Relaxed crystal structures

Sc10As3Te3 (P-62m), relaxed in PBEsol:
{"group": "P-62m", "cell": {"a": 8.147, "c": 5.641}, "sites": [["Sc", "3f", 0.2517, 0, 0], ["Sc", "3g", 0.7476, 0, 0.5], ["Sc", "4h", "1/3", "2/3", 0.2418], ["As", "3f", 0.6182, 0, 0], ["Te", "3g", 0.3885, 0, 0.5]]}
